Relaxed surfaces of Tl2LaCl5 (Pnma)

Miller indices refer to the conventional cell with roughly a = 12.7 Å, b = 8.9 Å, c = 8.0 Å. A slab's termination, or an adsorbate's site, needn't be the most stable one. Unless it was free, the lattice is the bulk crystal's, which may come from another functional.

A (101) slab (40 Cl, 8 La and 16 Tl atoms), relaxed in r2SCAN+rVV10:
64
Lattice="8.9597 0 0 0 14.9306 0 0 0 28.2826" pbc="T T F"
Cl 2.24 4.163 7.823
Cl 6.72 11.337 7.865
Cl 2.24 0.532 8.214
Tl 0.066 6.216 8.333
Tl 4.414 6.216 8.333
Cl 6.72 0.491 8.723
Tl 0.038 13.345 8.959
Tl 4.442 13.345 8.959
Cl 0.405 9.466 9.143
Cl 4.075 9.466 9.143
La 2.24 2.505 10.105
Cl 4.892 3.707 10.098
Cl 8.548 3.707 10.098
La 6.72 9.917 10.21
Cl 6.72 7.078 10.328
Cl 2.24 6.637 10.385
Cl 6.72 12.6 11.127
La 6.72 1.708 11.199
Cl 2.24 12.159 11.248
La 2.24 9.381 11.35
Cl 0.398 0.607 11.39
Cl 4.082 0.607 11.39
Cl 4.879 9.705 12.466
Cl 8.56 9.705 12.466
Tl 4.539 5.857 12.645
Tl 8.9 5.857 12.645
Cl 2.24 3.588 12.749
Cl 6.72 3.696 13.262
Tl 4.586 12.879 13.458
Tl 8.854 12.879 13.458
Cl 6.72 0.264 13.65
Cl 2.24 7.794 13.701
Cl 6.72 7.136 14.581
Cl 2.24 14.666 14.633
Tl 0.106 2.051 14.825
Tl 4.374 2.051 14.825
Cl 2.24 11.235 15.021
Cl 6.72 11.343 15.533
Tl 0.059 9.073 15.638
Tl 4.421 9.073 15.638
Cl 0.399 5.225 15.817
Cl 4.08 5.225 15.817
La 6.72 5.549 16.933
Cl 4.877 14.323 16.892
Cl 8.562 14.323 16.892
Cl 6.72 2.771 17.034
La 2.24 13.223 17.084
Cl 2.24 2.331 17.156
Cl 6.72 8.294 17.898
Cl 2.24 7.852 17.955
La 2.24 5.014 18.073
Cl 0.412 11.223 18.185
Cl 4.068 11.223 18.185
La 6.72 12.425 18.177
Cl 4.885 5.465 19.14
Cl 8.555 5.465 19.14
Tl 4.518 1.586 19.324
Tl 8.922 1.586 19.324
Cl 2.24 14.44 19.56
Tl 4.546 8.715 19.95
Tl 8.894 8.715 19.95
Cl 6.72 14.399 20.069
Cl 2.24 3.593 20.417
Cl 6.72 10.767 20.46

A (100) slab (20 Cl, 4 La and 8 Tl atoms), relaxed in r2SCAN+rVV10:
32
Lattice="7.99 0 0 0 8.9597 0 0 0 27.2726" pbc="T T F"
Cl 1.249 2.24 7.911
Cl 1.087 6.72 8.156
Tl 3.336 4.527 8.468
Tl 3.336 8.913 8.468
Cl 6.557 0.392 9.677
Cl 6.557 4.087 9.677
Cl 4.541 6.72 10.318
La 7.43 6.72 10.37
Cl 3.463 2.24 10.54
La 0.566 2.24 10.587
Cl 1.446 4.872 11.386
Cl 1.446 8.568 11.386
Tl 4.553 0.09 12.617
Tl 4.553 4.39 12.617
Cl 7.051 2.24 12.962
Cl 6.754 6.72 13.121
Cl 2.759 2.24 14.152
Cl 3.056 6.72 14.311
Tl 0.558 4.57 14.656
Tl 0.558 8.87 14.656
Cl 5.441 0.392 15.887
Cl 5.441 4.088 15.887
La 4.561 6.72 16.686
Cl 7.458 6.72 16.733
La 3.435 2.24 16.903
Cl 0.546 2.24 16.955
Cl 2.562 4.872 17.596
Cl 2.562 8.567 17.596
Tl 7.331 0.047 18.805
Tl 7.331 4.433 18.805
Cl 5.082 2.24 19.117
Cl 5.244 6.72 19.362

A (011) slab (40 Cl, 8 La and 16 Tl atoms), relaxed in r2SCAN+rVV10:
64
Lattice="12.0049 0 0 0 12.6128 0 0 0 26.9619" pbc="T T F"
Tl 10.952 8.608 7.893
Tl 4.95 10.311 7.893
Cl 4.278 7.244 8.329
Cl 7.679 8.815 8.335
Cl 1.677 10.105 8.335
Cl 10.28 11.675 8.329
Cl 3.194 0.691 9.189
Cl 9.196 5.615 9.189
Cl 6.573 0.058 9.373
Cl 0.571 6.248 9.373
La 6.56 6.65 9.729
La 0.558 12.27 9.729
Cl 0.166 2.422 9.753
Cl 6.168 3.884 9.753
Tl 8.917 2.176 10.014
Tl 2.914 4.13 10.014
Tl 2.443 8.281 10.856
Cl 11.236 9.09 10.933
Cl 5.234 9.829 10.933
Tl 8.446 10.638 10.856
La 4.741 0.009 11.486
La 10.744 6.297 11.486
Cl 4.69 6.328 11.798
Cl 10.692 12.591 11.798
Cl 8.118 7.459 11.935
Cl 2.115 11.46 11.935
Cl 3.687 2.352 12.555
Cl 9.69 3.955 12.555
Cl 7.195 0.928 12.699
Cl 1.193 5.378 12.699
Tl 0.394 2.241 13.071
Tl 6.396 4.065 13.071
Tl 5.609 8.548 13.89
Tl 11.611 10.372 13.89
Cl 10.812 7.234 14.263
Cl 4.81 11.685 14.263
Cl 2.315 8.658 14.406
Cl 8.318 10.261 14.406
Cl 9.89 1.153 15.026
Cl 3.887 5.154 15.026
Cl 1.313 0.021 15.164
Cl 7.315 6.285 15.164
La 1.261 6.315 15.476
La 7.264 12.604 15.476
Cl 6.771 2.784 16.029
Cl 0.768 3.522 16.029
Tl 3.559 1.975 16.106
Tl 9.561 4.332 16.106
Tl 9.09 8.483 16.948
Tl 3.088 10.436 16.948
La 11.447 0.343 17.233
La 5.445 5.963 17.233
Cl 5.836 8.729 17.208
Cl 11.839 10.191 17.208
Cl 11.434 6.365 17.589
Cl 5.432 12.554 17.589
Cl 2.809 6.998 17.773
Cl 8.811 11.921 17.773
Cl 1.725 0.937 18.633
Cl 10.328 2.508 18.627
Cl 4.326 3.798 18.627
Cl 7.727 5.369 18.633
Tl 7.055 2.302 19.069
Tl 1.052 4.005 19.069

A (001) slab (40 Cl, 8 La and 16 Tl atoms), relaxed in r2SCAN+rVV10:
64
Lattice="8.9597 0 0 0 12.6128 0 0 0 30.384" pbc="T T F"
Cl 4.731 0.926 7.839
Cl 8.708 0.926 7.839
Cl 2.24 10.139 7.755
Cl 6.72 10.194 8.372
Cl 2.24 6.313 8.577
La 2.24 0.015 8.805
Tl 0.072 4.274 8.798
Tl 4.408 4.274 8.798
Cl 6.72 6.27 9.63
Tl 0.197 8.511 9.571
Tl 4.283 8.511 9.571
La 6.72 12.533 9.752
Cl 2.24 2.445 10.239
Cl 6.72 2.694 10.45
Cl 0.382 11.656 10.695
Cl 4.098 11.656 10.695
Cl 0.396 5.335 11.771
Cl 4.084 5.335 11.771
Cl 6.72 8.929 11.893
Cl 2.24 8.693 12.223
La 6.72 6.199 12.499
Cl 6.72 12.545 12.626
Tl 0.05 2.105 12.745
Tl 4.429 2.105 12.745
Tl 4.596 10.442 13.71
Tl 8.844 10.442 13.71
Cl 2.24 0.035 13.772
La 2.24 6.378 13.785
Cl 6.72 3.911 14.131
Cl 2.24 3.629 14.452
Cl 4.889 7.193 14.535
Cl 8.551 7.193 14.535
Cl 4.889 0.886 15.849
Cl 8.551 0.886 15.849
Cl 2.24 9.935 15.932
Cl 6.72 10.217 16.253
La 2.24 0.072 16.599
Cl 2.24 6.341 16.612
Tl 4.596 4.135 16.674
Tl 8.844 4.135 16.674
Tl 0.05 8.412 17.639
Tl 4.429 8.412 17.639
Cl 6.72 6.239 17.758
La 6.72 12.505 17.885
Cl 2.24 2.387 18.161
Cl 6.72 2.623 18.491
Cl 0.396 11.641 18.613
Cl 4.084 11.641 18.613
Cl 0.382 5.349 19.689
Cl 4.098 5.349 19.689
Cl 6.72 9 19.934
Cl 2.24 8.751 20.145
La 6.72 6.227 20.632
Tl 0.197 2.205 20.813
Tl 4.283 2.205 20.813
Cl 6.72 12.577 20.754
La 2.24 6.321 21.579
Tl 0.072 10.58 21.586
Tl 4.408 10.58 21.586
Cl 2.24 0.007 21.807
Cl 6.72 3.887 22.012
Cl 4.731 7.232 22.545
Cl 8.708 7.232 22.545
Cl 2.24 3.833 22.629

A (110) slab (40 Cl, 8 La and 16 Tl atoms), relaxed in r2SCAN+rVV10:
64
Lattice="7.99 0 0 0 15.4712 0 0 0 29.8194" pbc="T T F"
Cl 1.271 4.105 8.004
Cl 1.195 8.477 8.003
Cl 2.933 0.675 8.241
Cl 2.853 12.136 8.326
Cl 6.939 14.312 8.587
Tl 4.252 3.419 8.809
Tl 7.922 11.217 8.809
La 4.354 14.145 9.443
Cl 3.653 6.361 9.502
La 0.863 6.301 9.609
Tl 0.346 1.691 9.801
Tl 3.572 9.534 10.03
Cl 6.694 8.172 10.426
Cl 7.014 4.518 10.831
Cl 5.403 11.978 11.004
Cl 5.344 0.849 11.103
Cl 2.716 3.407 11.434
Cl 2.508 14.381 11.607
Cl 1.055 10.945 11.677
Cl 1.488 7.199 12.228
Tl 4.563 5.905 12.413
Tl 7.428 13.855 12.575
Cl 4.56 9.047 13.022
La 7.396 9.094 13.012
La 3.358 1.204 13.144
Cl 0.525 1.292 13.086
Tl 3.551 11.984 13.635
Tl 0.478 4.381 13.724
Cl 5.373 3.102 14.042
Cl 4.953 14.804 14.465
Cl 6.752 6.874 14.663
Cl 6.626 11.324 14.658
Cl 1.364 9.336 15.161
Cl 1.238 13.786 15.157
Cl 3.037 5.856 15.355
Cl 2.617 2.086 15.777
Tl 7.512 0.808 16.095
Tl 4.439 8.676 16.184
Cl 7.465 3.897 16.733
La 4.632 3.984 16.675
La 0.594 11.566 16.807
Cl 3.43 11.613 16.797
Tl 0.562 6.805 17.244
Tl 3.428 14.755 17.407
Cl 6.502 13.461 17.591
Cl 6.935 9.715 18.142
Cl 5.482 6.279 18.213
Cl 5.274 1.782 18.386
Cl 2.646 4.34 18.716
Cl 2.587 8.682 18.815
Cl 0.976 0.671 18.988
Cl 1.296 12.488 19.394
Tl 4.418 11.126 19.789
Tl 7.644 3.498 20.018
La 7.127 14.359 20.211
Cl 4.337 14.299 20.317
La 3.636 6.515 20.376
Tl 3.738 1.77 21.011
Tl 0.068 9.443 21.01
Cl 1.051 6.348 21.233
Cl 5.137 8.524 21.493
Cl 5.057 4.514 21.579
Cl 6.719 1.084 21.815
Cl 6.795 12.183 21.816

A (210) slab (60 Cl, 12 La and 24 Tl atoms), relaxed in r2SCAN+rVV10:
96
Lattice="7.99 0 0 0 21.9132 0 0 0 32.452" pbc="T T F"
Cl 0.967 10.492 7.966
Cl 3.028 21.448 7.966
Cl 4.925 8.885 8.974
Cl 7.06 19.841 8.974
Tl 0.63 0.699 9.317
Tl 3.365 11.655 9.317
Cl 1.084 6.813 9.429
Cl 2.911 17.77 9.429
La 7.557 9.09 9.787
La 4.428 20.046 9.787
Cl 2.727 3.178 10.136
Cl 1.268 14.135 10.136
Tl 4.018 6.106 10.165
Tl 7.967 17.062 10.165
Cl 5.472 0.611 10.802
Cl 6.513 11.568 10.802
Cl 1.519 10.051 11.666
Cl 2.476 21.008 11.666
Tl 0.475 4.964 11.926
Tl 3.52 15.921 11.926
Cl 6.551 7.548 12.016
Cl 5.434 18.505 12.016
Cl 0.54 1.789 12.419
La 3.388 1.771 12.418
La 0.607 12.728 12.418
Cl 3.455 12.746 12.419
Cl 5.349 3.916 12.568
Cl 6.636 14.873 12.568
Cl 2.944 6.869 12.962
Tl 4.576 9.868 12.95
Cl 1.051 17.825 12.962
Tl 7.409 20.825 12.95
Cl 4.945 0.456 14.385
Cl 7.04 11.412 14.385
Tl 0.45 8.484 14.461
Tl 3.545 19.441 14.461
Cl 2.636 3.466 14.62
Cl 1.359 14.423 14.62
La 4.628 5.565 14.801
La 7.357 16.521 14.801
Cl 7.466 5.502 14.871
Cl 4.519 16.459 14.871
Tl 7.509 2.347 15.35
Cl 2.732 10.649 15.373
Tl 4.476 13.304 15.35
Cl 1.263 21.606 15.373
Cl 5.376 8.182 15.723
Cl 6.609 19.139 15.723
Cl 2.614 6.471 16.729
Cl 1.381 17.428 16.729
Tl 3.514 1.35 17.102
Cl 5.258 4.004 17.079
Tl 0.481 12.306 17.102
Cl 6.727 14.961 17.079
Cl 0.524 9.151 17.581
Cl 3.471 20.108 17.581
La 3.362 9.089 17.651
La 0.633 20.045 17.651
Cl 6.631 0.23 17.832
Cl 5.354 11.187 17.832
Tl 7.54 6.169 17.991
Tl 4.445 17.126 17.991
Cl 0.95 3.241 18.067
Cl 3.045 14.198 18.067
Tl 3.414 4.785 19.502
Cl 5.046 7.785 19.49
Tl 0.581 15.742 19.502
Cl 6.939 18.742 19.49
Cl 2.641 10.737 19.884
Cl 1.354 21.694 19.884
Cl 4.535 1.908 20.033
La 7.383 1.926 20.034
La 4.602 12.883 20.034
Cl 7.45 12.864 20.033
Cl 1.439 7.105 20.436
Cl 2.556 18.062 20.436
Tl 7.515 9.69 20.526
Tl 4.47 20.646 20.526
Cl 6.471 4.602 20.786
Cl 5.514 15.559 20.786
Cl 1.477 3.086 21.65
Cl 2.518 14.043 21.65
Cl 6.722 0.519 22.316
Tl 3.972 8.548 22.287
Cl 5.263 11.475 22.316
Tl 0.023 19.504 22.287
La 0.433 5.564 22.665
La 3.562 16.521 22.665
Cl 6.906 7.84 23.023
Cl 5.079 18.797 23.023
Tl 4.625 2.998 23.135
Tl 7.36 13.955 23.135
Cl 3.065 5.769 23.477
Cl 0.93 16.725 23.477
Cl 7.023 4.162 24.486
Cl 4.962 15.118 24.486

A (211) slab (60 Cl, 12 La and 24 Tl atoms), relaxed in r2SCAN+rVV10:
96
Lattice="12.0049 0 0 -1.3691 17.3587 0 0 0 30.8147" pbc="T T F"
Cl 11.46 0.953 8.65
Cl -0.533 9.582 9.02
Tl 8.451 9.867 9.443
Cl 10.751 4.688 9.669
Cl 3.989 17.065 9.733
Cl 2.459 11.259 9.781
Tl 8.493 0.354 9.919
Cl 9.503 12.775 10.074
Tl 5.457 5.799 10.224
Cl 5.86 11.37 10.158
Cl 6.672 2.912 10.308
La 0.413 2.667 10.475
Cl 3.158 3.654 10.626
Tl 4.058 14.136 10.623
La -0.154 11.542 10.898
Cl 2.977 7.499 11.031
Cl 0.965 14.074 11.334
Tl -0.235 7.233 11.41
Cl 2.008 0.525 11.515
La 4.729 1.419 11.775
La 4.013 9.996 11.766
Tl 10.367 15.614 11.755
Cl 10.528 1.301 12.039
Cl 6.489 8.487 11.976
Cl 9.91 9.826 12.098
Cl 6.905 15.21 12.129
Tl 8.922 3.925 12.342
Tl 7.694 12.1 12.708
Cl 0.161 4.306 12.82
Cl 1.383 10.439 12.975
Cl 6.042 5.162 13.072
Cl 4.474 12.396 13.234
Cl 3.406 16.195 13.24
Cl 7.186 1.235 13.314
Tl 2.898 5.407 13.704
Cl 9.247 6.781 13.823
Cl 10.555 12.924 13.851
Cl 3.706 2.343 14.227
Cl 4.107 8.853 14.433
Tl 1.748 13.476 14.429
Cl -0.176 16.025 14.539
Tl 0.427 1.721 14.587
Cl 0.56 7.347 14.571
La 5.912 16.016 14.621
La 6.577 7.455 14.72
Tl 10.895 9.99 15.067
Cl 7.617 9.951 15.348
Cl 8.567 16.904 15.26
Cl 9.706 3.311 15.466
Cl 7.387 13.716 15.555
Tl 6.428 3.272 15.748
La 10.746 5.806 16.095
Cl 4.758 5.915 16.244
Tl 4.89 11.541 16.227
La 10.041 14.604 16.194
Cl 4.124 14.595 16.275
Cl 1.211 4.409 16.382
Tl 2.201 17.144 16.386
Cl 1.612 10.918 16.587
Cl 6.768 0.338 16.964
Cl 8.076 6.48 16.992
Tl 2.419 7.855 17.111
Cl 10.137 12.026 17.501
Cl 0.844 0.866 17.581
Cl 0.543 14.425 17.575
Cl 11.281 8.099 17.743
Cl 3.935 2.823 17.84
Cl 5.157 8.955 17.994
Tl 9.629 1.162 18.106
Tl 8.401 9.336 18.472
Cl 7.413 3.435 18.716
Cl 9.049 15.41 18.686
Cl 10.834 4.774 18.839
Cl 6.795 11.961 18.776
La 1.305 3.266 19.049
La 0.589 11.842 19.04
Tl 5.586 15.007 19.06
Cl 3.309 12.736 19.3
Tl 5.553 6.029 19.404
Cl 2.984 16.546 19.481
Cl 2.341 5.763 19.784
La 5.472 1.72 19.916
Cl 2.16 9.607 20.189
Tl -0.109 16.484 20.192
La 4.905 10.595 20.34
Cl 10.651 10.349 20.507
Tl -0.139 7.462 20.591
Cl 7.819 0.487 20.74
Cl 11.463 1.892 20.657
Tl 8.83 12.907 20.895
Cl 2.859 2.003 21.033
Cl 6.572 8.573 21.146
Cl -0.04 13.555 21.081
Tl 8.872 3.395 21.372
Cl 5.85 3.68 21.795
Cl 5.863 12.308 22.165
